Relaxed structures from a DFT study of a regular Hf-O bond near the interface of amorphous HfO2 on amorphous InGaZn4O7

They can include metastable forms and reference structures, such as a clean host or a free molecule. Learned potentials proposed many of the starting structures, and made any amorphous part.

A reaction's end (Ga11H2Hf40In11O157Zn44), relaxed in r2SCAN:
265
Lattice="11 0 0 0 11 0 0 0 26.5684" pbc="T T T"
O 4.355 8.61 0.143
O 10.922 7.112 0.519
O 2.916 6.482 0.677
In 1.448 2.491 0.843
O 9.707 9.491 0.835
O 6.748 8.966 0.91
Zn 7.325 7.109 1.099
Zn 0.157 10.764 1.055
O 6.164 5.543 1.309
Zn 5.888 1.783 1.414
O 1.257 4.459 1.472
Zn 2.842 8.361 1.472
O 5.14 10.974 1.516
O 1.836 9.947 1.565
In 7.981 10.505 1.558
O 10.851 1.557 2.022
Zn 4.419 6.025 1.965
Zn 3.311 0.053 2.178
Zn 10.163 7.925 2.151
O 7.798 1.435 2.291
O 2.616 1.858 2.477
Zn 5.526 9.148 2.503
O 5.409 3.226 2.584
O 8.902 4.121 2.663
Zn 6.926 4.365 2.686
Ga 9.294 2.354 2.763
O 8.424 7.251 2.766
O 4.239 7.8 2.884
Zn 1.474 5.175 3.208
O 3.453 5.417 3.606
O 0.12 6.52 3.635
O 7.051 9.958 3.566
Zn 0.98 1.841 3.72
In 3.738 3.209 3.732
O 10.249 9.182 3.898
O 3.999 10.586 4.026
In 9.057 5.707 4.107
Zn 5.803 0.242 4.378
O 1.722 3.529 4.437
Zn 8.206 8.671 4.411
O 9.96 1.883 4.505
O 7.105 4.885 4.612
Ga 3.621 7.044 4.609
O 2.195 8.36 4.575
Zn 10.133 10.944 4.716
Ga 0.404 7.971 4.752
O 5.036 2.064 5.036
O 1.274 0.301 5.103
Ga 2.744 10.034 5.179
Zn 6.375 3.368 5.462
O 8.29 7.203 5.656
O 5.058 7.386 5.713
Zn 1.064 4.697 5.909
O 10.066 4.971 5.854
Zn 9.579 3.075 6.096
Zn 6.546 6.153 6.084
O 8.918 10.426 6.131
O 2.396 6.107 6.253
O 6.028 10.843 6.376
O 0.108 7.956 6.566
Ga 1.201 1.355 6.653
O 7.786 2.434 6.732
Zn 5.38 8.988 6.743
Zn 4.698 1.296 6.772
O 0.474 3.001 6.92
O 5.384 4.526 6.863
O 3.3 9.489 6.896
Ga 7.694 0.517 6.955
In 9.488 6.592 7.317
O 2.874 1.13 7.409
Zn 3.736 5.312 7.448
Zn 10.22 9.588 7.374
Zn 2.007 7.688 7.545
O 0.132 0.314 7.739
O 7.664 5.546 7.975
In 6.621 3.667 8.398
O 6.364 8.346 8.35
O 5.279 2.027 8.485
Ga 2.686 10.469 8.483
Zn 0.687 3.898 8.703
O 10.719 5.58 8.721
O 9.415 8.407 8.743
O 7.693 0.29 8.771
O 2.651 4.142 8.832
O 3.513 6.91 8.831
O 1.476 9.102 8.864
Zn 3.367 2.367 9.195
Ga 0.269 0.953 9.471
Zn 4.654 8.366 9.452
In 6.778 6.469 9.62
O 4.228 10.264 9.604
Zn 5.755 0.615 9.725
O 10.724 2.636 9.833
In 7.704 9.36 9.785
O 2.074 0.801 9.853
O 5.391 4.896 10.008
In 10.933 8.973 10.325
Zn 8.338 1.386 10.409
O 7.426 3.136 10.388
In 3.335 5.504 10.408
O 10.095 10.925 10.396
Ga 10.313 5.922 10.453
O 8.463 6.111 10.899
O 6.05 7.992 10.867
O 4.202 2.036 10.995
O 0.534 7.139 11.08
O 6.988 0.005 11.158
Zn 5.635 3.372 11.346
O 8.935 8.854 11.472
In 3.346 10.977 11.535
Zn 8.469 4.25 11.655
Zn 10.861 2.687 11.791
O 10.468 4.601 11.758
O 1.587 9.816 11.927
O 2.408 4.524 11.988
O 3.718 6.89 12.106
Zn 2.078 7.964 12.14
Zn 9.274 10.661 12.22
O 9.14 1.7 12.315
Zn 2.845 2.642 12.364
Zn 8.345 7.387 12.566
Ga 5.174 7.949 12.598
O 4.74 9.747 12.591
O 1.086 1.844 12.982
Zn 6.404 10.774 13.004
O 5.213 4.009 13.143
Zn 0.313 5.669 13.177
O 3.766 0.967 13.447
O 6.579 7.035 13.431
Zn 3.521 5.166 13.518
O 8.236 4.125 13.596
Zn 0.957 10.847 13.646
O 6.606 1.62 13.808
O 1.333 7.259 13.763
O 10.05 10.097 13.841
Ga 8.312 2.295 13.881
O 9.599 6.687 13.937
Zn 6.519 5.088 13.974
O 3.061 3.26 14.371
O 7.154 9.59 14.38
Zn 10.712 8.272 14.465
Zn 4.036 10.24 14.586
Hf 4.867 2.259 14.686
O 10.923 4.287 14.672
O 4.513 8.22 14.725
Hf 1.253 2.833 14.944
O 2.113 9.765 14.909
H 10.377 1.247 15.235
O 9.37 1.452 15.253
Hf 9.264 5.265 15.443
O 3.161 5.774 15.361
Hf 2.481 7.677 15.448
Hf 6.467 7.826 15.537
O 0.812 1.013 15.578
O 7.254 5.862 15.636
Hf 8.685 10.23 15.573
O 4.667 0.7 16.008
O 5.137 3.771 16.064
O 8.473 8.23 16.133
O 10.618 9.603 16.125
O 8.207 3.679 16.235
O 0.702 7.363 16.283
O 7.398 0.645 16.408
O 1.833 3.429 16.795
Hf 1.392 10.382 16.883
O 5.352 6.59 17.009
O 5.908 9.142 17.007
Hf 3.404 4.727 17.107
O 2.868 8.867 17.173
O 9.672 5.967 17.269
Hf 8.635 2.047 17.393
Hf 6.582 4.733 17.414
Hf 10.152 8.005 17.448
H 8.923 10.121 17.51
Hf 5.79 0.132 17.617
O 2.045 0.843 18.015
O 10.243 0.985 18.155
O 10.162 3.489 18.186
Hf 4.449 7.972 18.171
O 2.978 6.309 18.299
Hf 0.897 2.372 18.48
O 7.24 3.012 18.455
O 4.861 4.314 18.506
O 0.315 9.472 18.523
O 7.514 0.477 18.886
O 7.565 5.854 18.859
O 4.714 9.918 18.93
O 8.883 8.478 19.066
O 5.054 1.524 19.181
O 2.295 3.854 19.217
Hf 9.465 5.116 19.269
O 0.315 6.926 19.338
Hf 9.308 10.556 19.432
O 5.549 7.456 19.822
Hf 4.152 3.243 20.078
Hf 1.807 5.698 20.11
Hf 7.605 7.618 20.303
Hf 1.004 8.768 20.306
Hf 7.184 2.018 20.402
O 0.655 1.997 20.466
O 8.588 3.702 20.519
O 2.35 10.323 20.48
Hf 4.314 10.977 20.528
O 9.013 1.169 20.721
O 10.942 4.686 20.715
O 2.683 7.594 20.676
O 8.946 6.381 21.008
O 10.815 10.324 20.976
O 5.833 3.433 21.13
O 3.311 1.669 21.186
O 3.553 5.043 21.193
O 8.248 9.551 21.245
O 6.133 0.499 21.385
Hf 10.056 2.734 21.52
Hf 4.635 7.361 21.665
Hf 1.562 0.691 21.809
O 4.652 9.445 21.869
O 10.928 7.999 22.032
O 6.653 7.975 22.164
O 1.364 5.934 22.325
Hf 10.184 5.886 22.525
O 5.719 5.872 22.638
O 7.736 2.451 22.656
Hf 6.535 10.024 22.693
Hf 9.81 9.834 22.762
O 10.814 1.16 22.886
O 1.703 3.279 22.949
Hf 6.51 4.056 22.994
O 1.66 9.742 22.953
Hf 2.935 4.695 23.148
O 10.26 3.917 23.184
O 3.532 7.249 23.368
Hf 1.514 7.74 23.412
O 8.234 5.447 23.494
O 4.589 3.484 23.645
O 8.236 10.841 23.553
O 8.817 8.211 23.722
O 2.314 1.013 23.767
Hf 7.063 7.067 24.088
O 5.679 0.583 24.22
Hf 0.512 2.46 24.463
O 10.944 6.717 24.453
O 6.015 8.88 24.503
Hf 7.722 1.476 24.632
O 10.757 9.652 24.647
Hf 4.027 1.879 24.851
Zn 9.102 4.107 24.908
O 2.448 5.64 24.892
O 7.144 3.536 24.983
Hf 1.805 10.432 24.962
O 9.518 2.068 25.069
O 5.558 6.103 25.257
O 2.117 8.415 25.25
Hf 3.866 7.153 25.481
O 2.353 2.892 25.584
Hf 9.832 8.099 25.602
O 10.947 4.096 25.724
O 3.619 0.013 25.751
O 8.157 7.036 25.897
O 0.782 0.852 26.039
Hf 5.518 10.172 26.058
O 7.242 0.381 26.307
Zn 5.869 4.387 26.267
O 5.055 2.598 26.387
Hf 1.062 5.622 26.406

A reaction's end (Ga11H2Hf40In11O157Zn44), relaxed in r2SCAN:
265
Lattice="11 0 0 0 11 0 0 0 26.5684" pbc="T T T"
O 4.369 8.583 0.032
O 2.912 6.415 0.597
O 10.894 7.112 0.565
In 1.469 2.546 0.847
O 6.699 8.99 0.938
O 9.674 9.505 0.893
Zn 7.295 7.144 1.148
Zn 0.084 10.817 1.107
O 1.87 9.99 1.154
O 6.143 5.578 1.3
O 1.185 4.494 1.427
Zn 2.858 8.365 1.398
Zn 5.846 1.806 1.458
O 5.135 10.989 1.496
In 7.937 10.514 1.618
O 10.827 1.593 2.005
Zn 4.386 5.995 1.966
Zn 3.28 0.053 2.098
Zn 10.128 7.917 2.216
O 7.751 1.464 2.289
O 2.6 1.848 2.45
O 5.336 3.294 2.536
O 8.867 4.141 2.639
Zn 5.485 9.151 2.579
Zn 6.892 4.377 2.692
Ga 9.257 2.377 2.77
O 8.377 7.269 2.784
O 4.165 7.8 2.805
Zn 1.413 5.178 3.186
O 3.398 5.417 3.57
O 0.076 6.528 3.62
O 7.014 9.966 3.586
Zn 0.944 1.849 3.715
In 3.704 3.221 3.751
O 10.255 9.187 3.885
O 3.969 10.55 3.936
In 9.015 5.714 4.114
Zn 5.757 0.266 4.372
O 1.672 3.54 4.39
O 9.929 1.879 4.492
O 2.166 8.362 4.515
Zn 8.19 8.73 4.512
O 7.068 4.88 4.6
Ga 3.56 7.017 4.608
Zn 10.136 10.947 4.714
Ga 0.387 7.962 4.756
O 5.011 2.063 5.008
O 1.266 0.299 5.062
Ga 2.734 10.024 5.142
Zn 6.368 3.357 5.476
O 5.057 7.397 5.612
O 8.268 7.195 5.665
O 10.054 4.959 5.836
Zn 1.048 4.691 5.894
Zn 9.564 3.067 6.098
Zn 6.511 6.146 6.074
O 8.877 10.345 6.07
O 2.407 6.101 6.208
O 5.993 10.838 6.358
Ga 1.188 1.338 6.628
O 0.105 7.931 6.567
O 7.773 2.397 6.706
Zn 5.368 8.966 6.696
Zn 4.681 1.312 6.762
Ga 7.684 0.481 6.902
O 0.467 2.988 6.901
O 5.369 4.512 6.871
O 3.289 9.467 6.853
In 9.482 6.553 7.307
Zn 10.194 9.553 7.347
O 2.858 1.109 7.387
Zn 3.707 5.272 7.454
Zn 2.001 7.662 7.53
O 0.098 0.284 7.69
O 7.681 5.487 7.951
O 6.363 8.313 8.297
In 6.64 3.616 8.383
Ga 2.693 10.446 8.448
O 5.247 2.01 8.5
O 7.718 0.242 8.722
Zn 0.653 3.864 8.69
O 10.739 5.575 8.716
O 3.494 6.884 8.816
O 9.427 8.379 8.752
O 2.617 4.128 8.865
O 1.495 9.077 8.855
Zn 3.343 2.347 9.186
Ga 0.261 0.905 9.425
Zn 4.655 8.345 9.371
Zn 5.8 0.517 9.584
In 6.753 6.426 9.555
O 4.232 10.242 9.58
O 2.064 0.77 9.829
O 10.673 2.576 9.8
In 7.725 9.315 9.77
O 5.364 4.881 10.049
In 10.954 8.92 10.285
Zn 8.353 1.341 10.375
O 7.414 3.083 10.416
In 3.308 5.493 10.414
Ga 10.306 5.899 10.44
O 10.122 10.877 10.399
O 6.08 7.987 10.811
O 8.451 6.103 10.875
O 4.102 2.086 11.041
O 0.544 7.095 11.115
O 6.971 10.992 11.099
Zn 5.613 3.341 11.326
O 8.955 8.844 11.517
In 3.363 10.986 11.498
Zn 8.455 4.241 11.6
Zn 10.836 2.618 11.743
O 10.443 4.538 11.717
O 1.615 9.797 11.947
O 2.304 4.606 12.093
Zn 2.103 7.942 12.131
O 3.745 6.849 12.156
Zn 9.385 10.6 12.238
O 9.168 1.585 12.335
Zn 2.793 2.69 12.349
Zn 8.324 7.33 12.511
Ga 5.217 7.933 12.478
O 4.715 9.704 12.582
Zn 6.354 10.802 12.898
O 1.092 1.816 12.964
Zn 0.615 5.475 13.001
O 5.233 3.976 13.183
O 6.551 7.04 13.434
O 3.849 0.944 13.487
O 8.247 4.101 13.575
Zn 3.57 5.163 13.57
Zn 1.044 10.843 13.606
Ga 8.325 2.275 13.832
O 1.38 7.167 13.774
O 6.645 1.562 13.882
Zn 6.541 5.102 13.943
O 9.532 6.639 13.917
O 10.143 9.988 13.95
Zn 10.71 8.123 14.295
O 7.05 9.578 14.316
O 3.066 3.24 14.36
O 10.976 4.253 14.609
Zn 4.119 10.259 14.569
Hf 4.888 2.262 14.683
O 4.5 8.23 14.805
Hf 1.259 2.775 14.928
O 2.193 9.819 14.889
H 10.347 1.223 15.231
O 9.34 1.448 15.236
Hf 9.287 5.194 15.316
O 3.108 5.778 15.435
Hf 2.579 7.718 15.38
Hf 8.6 10.231 15.371
Hf 6.476 7.819 15.536
O 0.777 0.958 15.564
O 7.291 5.888 15.624
O 4.769 0.731 16.072
O 5.127 3.785 16.106
O 0.611 8.054 16.13
O 8.488 8.356 16.144
O 8.147 3.675 16.229
O 7.529 0.476 16.559
O 10.238 10.104 16.702
O 1.858 3.36 16.764
Hf 1.405 10.27 16.82
O 5.39 6.593 17.011
O 5.917 9.124 17.04
Hf 3.425 4.664 17.139
O 9.842 5.979 17.094
O 2.928 8.809 17.144
Hf 8.61 2.098 17.425
Hf 6.61 4.78 17.402
H 10.163 10.91 17.379
Hf 10.18 7.966 17.548
Hf 5.813 0.116 17.676
O 1.985 0.742 17.971
O 10.19 3.416 18.04
Hf 4.484 7.972 18.171
O 10.152 0.924 18.267
O 2.961 6.287 18.307
Hf 0.949 2.343 18.467
O 7.272 3.088 18.51
O 4.924 4.39 18.548
O 0.534 9.31 18.566
O 7.731 5.967 18.765
O 8.806 8.743 18.945
O 7.539 0.571 19.003
O 4.713 9.92 18.969
O 2.419 3.801 19.088
O 5.021 1.537 19.168
Hf 9.623 5.12 19.185
O 0.17 6.811 19.227
Hf 9.252 10.684 19.745
O 5.609 7.454 19.818
Hf 1.834 5.671 20.034
Hf 4.199 3.247 20.075
Hf 7.666 7.646 20.235
O 0.748 1.891 20.422
O 0.182 4.472 20.379
Hf 1.097 8.844 20.387
Hf 7.262 2.159 20.521
O 8.755 3.744 20.496
Hf 4.367 0.033 20.567
O 2.412 10.349 20.615
O 2.705 7.574 20.665
O 9.066 1.285 20.927
O 9.034 6.431 20.957
O 10.871 10.372 21.042
O 5.862 3.555 21.127
O 3.41 4.912 21.226
O 3.383 1.704 21.272
O 8.324 9.597 21.302
O 6.194 0.545 21.381
Hf 10.287 2.887 21.517
Hf 4.672 7.44 21.671
Hf 1.61 0.74 21.927
O 4.718 9.495 21.885
O 6.726 8.002 22.122
O 10.969 8.052 22.065
O 1.25 5.913 22.293
O 5.667 5.941 22.595
O 7.559 2.515 22.707
Hf 9.972 6.176 22.737
Hf 6.611 10.054 22.676
O 1.434 3.083 22.779
O 10.8 1.116 22.939
Hf 9.95 9.899 22.892
Hf 6.373 4.124 23.081
O 10.159 4.148 23.081
Hf 2.668 4.537 23.094
O 1.567 9.752 23.082
O 3.573 7.415 23.374
Hf 1.555 7.698 23.445
O 8.112 5.494 23.531
O 4.447 3.51 23.614
O 8.279 10.839 23.598
O 8.944 8.078 23.67
O 2.305 0.986 23.883
Hf 7.028 7.133 24.118
O 5.681 0.634 24.211
Hf 0.448 2.369 24.548
O 6.121 8.963 24.471
Hf 7.657 1.492 24.638
O 10.961 6.765 24.555
O 2.371 5.692 24.742
O 10.7 9.725 24.807
Hf 4.023 1.883 24.865
Zn 9.071 4.105 24.858
O 9.477 2.1 25.047
O 7.114 3.555 25.03
O 5.568 6.069 25.199
Hf 1.826 10.391 25.155
O 2.066 8.354 25.305
O 2.32 2.986 25.507
Hf 3.861 7.093 25.45
O 10.923 4.122 25.642
Hf 9.82 8.135 25.716
O 3.659 0.039 25.784
O 8.107 7.135 25.913
O 0.763 0.918 26.074
Hf 5.541 10.182 26.085
O 7.261 0.38 26.305
Zn 5.878 4.384 26.34
O 5.02 2.611 26.395
Hf 1.031 5.656 26.357

A reaction's end (Ga11H2Hf40In11O157Zn44), relaxed in r2SCAN:
265
Lattice="11 0 0 0 11 0 0 0 26.5684" pbc="T T T"
O 4.359 8.582 0.105
O 10.9 7.126 0.556
O 2.892 6.455 0.656
In 1.46 2.521 0.816
O 6.72 8.984 0.934
O 9.688 9.517 0.866
Zn 7.305 7.13 1.119
Zn 0.13 10.797 1.071
O 6.15 5.556 1.318
Zn 5.863 1.785 1.406
O 1.209 4.471 1.447
Zn 2.834 8.362 1.434
O 1.831 9.958 1.482
O 5.12 10.976 1.522
In 7.952 10.522 1.579
O 10.845 1.584 2.015
Zn 4.401 6.034 1.963
Zn 3.286 0.059 2.161
Zn 10.143 7.944 2.182
O 7.784 1.451 2.306
O 2.606 1.873 2.454
Zn 5.499 9.164 2.532
O 5.406 3.228 2.589
O 8.891 4.136 2.67
Zn 6.916 4.372 2.693
Ga 9.285 2.369 2.767
O 8.402 7.268 2.784
O 4.203 7.811 2.866
Zn 1.452 5.181 3.183
O 3.433 5.425 3.595
O 0.107 6.525 3.646
O 7.029 9.971 3.584
Zn 0.969 1.855 3.709
In 3.727 3.219 3.726
O 10.243 9.191 3.91
O 3.979 10.597 4.015
In 9.041 5.72 4.117
Zn 5.78 0.264 4.382
O 1.709 3.541 4.421
Zn 8.19 8.696 4.444
O 9.952 1.893 4.507
O 7.09 4.894 4.618
Ga 3.597 7.048 4.609
O 2.181 8.373 4.575
Zn 10.127 10.956 4.726
Ga 0.395 7.975 4.763
O 5.016 2.078 5.041
O 1.266 0.314 5.097
Ga 2.734 10.044 5.181
Zn 6.363 3.376 5.47
O 8.277 7.213 5.669
O 5.05 7.401 5.691
Zn 1.054 4.709 5.898
O 10.055 4.979 5.858
Zn 9.569 3.083 6.099
Zn 6.53 6.164 6.088
O 8.902 10.421 6.127
O 2.394 6.116 6.243
O 6.013 10.853 6.377
O 0.101 7.961 6.575
Ga 1.192 1.364 6.651
O 7.776 2.437 6.731
Zn 5.369 8.993 6.743
Zn 4.687 1.306 6.779
O 0.472 3.014 6.913
O 5.374 4.537 6.87
O 3.292 9.495 6.896
Ga 7.683 0.519 6.954
In 9.478 6.598 7.326
O 2.863 1.135 7.408
Zn 10.211 9.594 7.382
Zn 3.722 5.316 7.456
Zn 1.999 7.697 7.55
O 0.112 0.329 7.731
O 7.657 5.547 7.981
O 6.355 8.35 8.346
In 6.611 3.673 8.405
O 5.268 2.034 8.491
Ga 2.682 10.476 8.488
Zn 0.68 3.904 8.702
O 10.721 5.591 8.72
O 9.408 8.412 8.748
O 7.685 0.292 8.769
O 2.645 4.15 8.84
O 3.502 6.918 8.832
O 1.462 9.117 8.86
Zn 3.359 2.374 9.205
Ga 0.263 0.957 9.469
Zn 4.65 8.372 9.453
In 6.777 6.473 9.626
O 4.221 10.27 9.608
Zn 5.751 0.617 9.724
O 10.714 2.64 9.826
In 7.699 9.363 9.791
O 2.068 0.808 9.853
O 5.386 4.903 10.014
In 10.932 8.98 10.335
Zn 8.334 1.387 10.415
O 7.421 3.138 10.39
In 3.329 5.516 10.417
O 10.091 10.93 10.396
Ga 10.316 5.929 10.454
O 8.466 6.117 10.899
O 6.051 8 10.864
O 4.195 2.047 11.005
O 0.538 7.145 11.084
O 6.981 0.01 11.158
Zn 5.634 3.38 11.356
O 8.937 8.859 11.475
In 3.343 10.985 11.547
Zn 8.473 4.253 11.649
O 10.471 4.601 11.749
Zn 10.856 2.686 11.786
O 1.588 9.816 11.93
O 2.399 4.546 12.002
O 3.723 6.898 12.107
Zn 2.081 7.968 12.155
Zn 9.281 10.665 12.229
O 9.138 1.698 12.319
Zn 2.843 2.658 12.358
Zn 8.361 7.39 12.573
Ga 5.18 7.953 12.601
O 4.743 9.748 12.589
O 1.096 1.84 12.956
Zn 6.403 10.78 13.007
O 5.219 4.019 13.155
Zn 0.332 5.658 13.169
O 6.59 7.042 13.426
O 3.774 0.957 13.462
Zn 3.523 5.169 13.54
O 8.242 4.128 13.586
Zn 0.961 10.841 13.656
O 6.607 1.624 13.814
O 1.345 7.245 13.775
O 10.057 10.085 13.844
Ga 8.312 2.3 13.889
O 9.608 6.679 13.944
Zn 6.532 5.095 13.973
O 3.069 3.257 14.353
O 7.167 9.597 14.376
Zn 10.723 8.262 14.478
Zn 4.043 10.235 14.593
Hf 4.869 2.258 14.695
O 10.924 4.273 14.652
O 4.522 8.216 14.726
Hf 1.258 2.823 14.926
O 2.123 9.75 14.913
H 10.381 1.243 15.226
O 9.375 1.45 15.252
Hf 9.271 5.245 15.437
O 3.172 5.765 15.39
O 0.82 0.997 15.546
Hf 2.492 7.664 15.464
Hf 6.482 7.83 15.531
O 7.271 5.869 15.629
Hf 8.692 10.236 15.58
O 4.678 0.7 16.018
O 5.134 3.759 16.096
O 8.477 8.238 16.141
O 10.62 9.613 16.133
O 8.174 3.667 16.211
O 0.708 7.384 16.297
O 7.408 0.644 16.419
O 1.838 3.426 16.758
Hf 1.402 10.376 16.88
O 5.394 6.603 17.013
O 5.923 9.154 16.997
Hf 3.425 4.697 17.14
O 2.887 8.865 17.181
O 9.68 5.974 17.256
Hf 8.647 2.058 17.402
Hf 6.61 4.747 17.427
Hf 10.147 8.022 17.456
H 8.93 10.114 17.529
Hf 5.808 0.145 17.622
O 2.051 0.857 17.979
O 10.166 3.478 18.061
O 10.257 0.984 18.155
Hf 4.486 7.985 18.16
O 3 6.317 18.31
Hf 0.915 2.388 18.46
O 7.284 3.048 18.489
O 4.916 4.354 18.535
O 0.334 9.471 18.529
O 7.552 0.524 18.911
O 7.611 5.875 18.885
O 4.748 9.916 18.935
O 2.413 3.836 19.11
O 8.893 8.492 19.097
O 5.043 1.522 19.156
Hf 9.559 5.1 19.241
O 0.315 6.924 19.343
Hf 9.338 10.589 19.451
O 5.558 7.45 19.826
Hf 4.194 3.22 20.069
Hf 1.833 5.671 20.062
Hf 7.636 7.551 20.284
Hf 1.019 8.755 20.31
O 0.744 1.906 20.417
O 0.14 4.494 20.42
Hf 7.268 2.057 20.452
O 8.699 3.711 20.521
O 2.385 10.303 20.511
Hf 4.342 10.981 20.53
O 2.672 7.561 20.747
O 9.094 1.22 20.755
O 9.028 6.356 21.02
O 10.848 10.316 20.978
O 5.869 3.472 21.119
O 3.363 1.661 21.224
O 3.47 4.949 21.239
O 8.289 9.577 21.287
O 6.173 0.5 21.36
Hf 10.231 2.812 21.484
Hf 4.646 7.376 21.67
Hf 1.598 0.684 21.836
O 4.688 9.447 21.867
O 10.962 8.03 22.061
O 6.693 7.965 22.154
O 1.252 5.888 22.339
O 5.71 5.886 22.623
Hf 6.584 10.013 22.643
O 7.622 2.432 22.69
Hf 10.021 6.088 22.744
O 1.511 3.135 22.805
Hf 9.854 9.852 22.755
O 10.801 1.113 22.887
Hf 6.414 4.05 23.035
O 1.659 9.736 23.002
O 10.189 4.037 23.119
Hf 2.737 4.569 23.118
O 3.571 7.314 23.389
Hf 1.563 7.711 23.403
O 4.486 3.476 23.621
O 8.145 5.429 23.58
O 8.935 8.016 23.647
O 8.241 10.767 23.623
O 2.314 0.997 23.807
Hf 7.024 7.085 24.104
O 5.657 0.612 24.234
Hf 0.449 2.404 24.481
O 6.077 8.917 24.492
Hf 7.676 1.454 24.612
O 10.99 6.747 24.557
O 10.717 9.682 24.69
O 2.406 5.65 24.829
Hf 4.012 1.862 24.856
Zn 9.055 4.065 24.884
O 7.082 3.494 25.019
Hf 1.793 10.407 25
O 9.484 2.065 25.052
O 5.556 6.083 25.253
O 2.097 8.393 25.269
O 2.301 2.947 25.5
Hf 3.849 7.111 25.475
O 10.909 4.105 25.686
Hf 9.834 8.128 25.652
O 3.609 0.007 25.778
O 8.125 7.126 25.909
O 0.771 0.879 26.047
Hf 5.51 10.168 26.063
O 7.203 0.408 26.332
Zn 5.843 4.377 26.302
O 4.956 2.624 26.424
Hf 1.023 5.641 26.37
